Relaxed point defects in Sn2SeS3 (R-3m)

Each is one defect in a periodic cell, named by the atoms that it adds and removes. Nearby atoms may have rearranged, and its site needn't be the most stable one. Unless it was free, the lattice is the bulk crystal's, which may come from another functional.

One interstitial Ag atom (AgS24Se8Sn16), relaxed in r2SCAN+rVV10 with the lattice free:
49
Lattice="7.483 4.3203 -5.9855 7.483 -4.3203 5.9855 0 -8.6406 -5.9855" pbc="T T T"
Se 7.469 -4.294 -7.6
S 1.906 -7.5 -7.477
S 13.032 -7.5 -7.477
S 3.719 -4.36 -7.477
S 11.219 -4.36 -7.477
S 5.658 -1.023 -7.462
S 9.279 -1.023 -7.462
S 7.469 2.113 -7.462
S 5.537 -7.503 -7.44
S 9.401 -7.503 -7.44
Sn 3.674 -8.618 -5.99
Ag 7.469 -8.618 -5.99
Sn 11.264 -8.618 -5.99
Sn 5.571 -5.332 -5.99
Sn 9.366 -5.332 -5.99
Sn 7.469 -2.128 -5.99
Sn 9.331 1.098 -5.99
S 7.469 -6.387 -4.54
S 5.656 -3.241 -4.504
S 9.282 -3.241 -4.504
Se 3.724 -6.456 -4.381
Se 11.214 -6.456 -4.381
Se 7.469 0.022 -4.367
Sn 3.727 -10.778 -2.997
Sn 11.21 -10.778 -2.997
Sn 7.469 -4.298 -2.997
Se 7.469 -8.618 -1.628
Se 3.724 -2.14 -1.614
Se 11.214 -2.14 -1.614
S 5.656 -5.355 -1.491
S 9.282 -5.355 -1.491
S 7.469 -2.208 -1.455
Sn 5.607 -9.693 -0.004
Sn 9.331 -9.693 -0.004
Sn 7.469 -6.468 -0.004
Sn 5.571 -3.264 -0.005
Sn 9.366 -3.264 -0.005
Sn 13.09 -3.223 -0.005
S 5.537 -1.093 1.445
S 9.401 -1.093 1.445
S 7.469 -10.709 1.467
S 5.658 -7.573 1.467
S 9.279 -7.573 1.467
S 3.719 -4.236 1.482
S 11.219 -4.236 1.482
S 1.906 -1.096 1.482
S 13.032 -1.096 1.482
Se 7.469 -4.302 1.605
Sn 7.469 -8.618 2.988
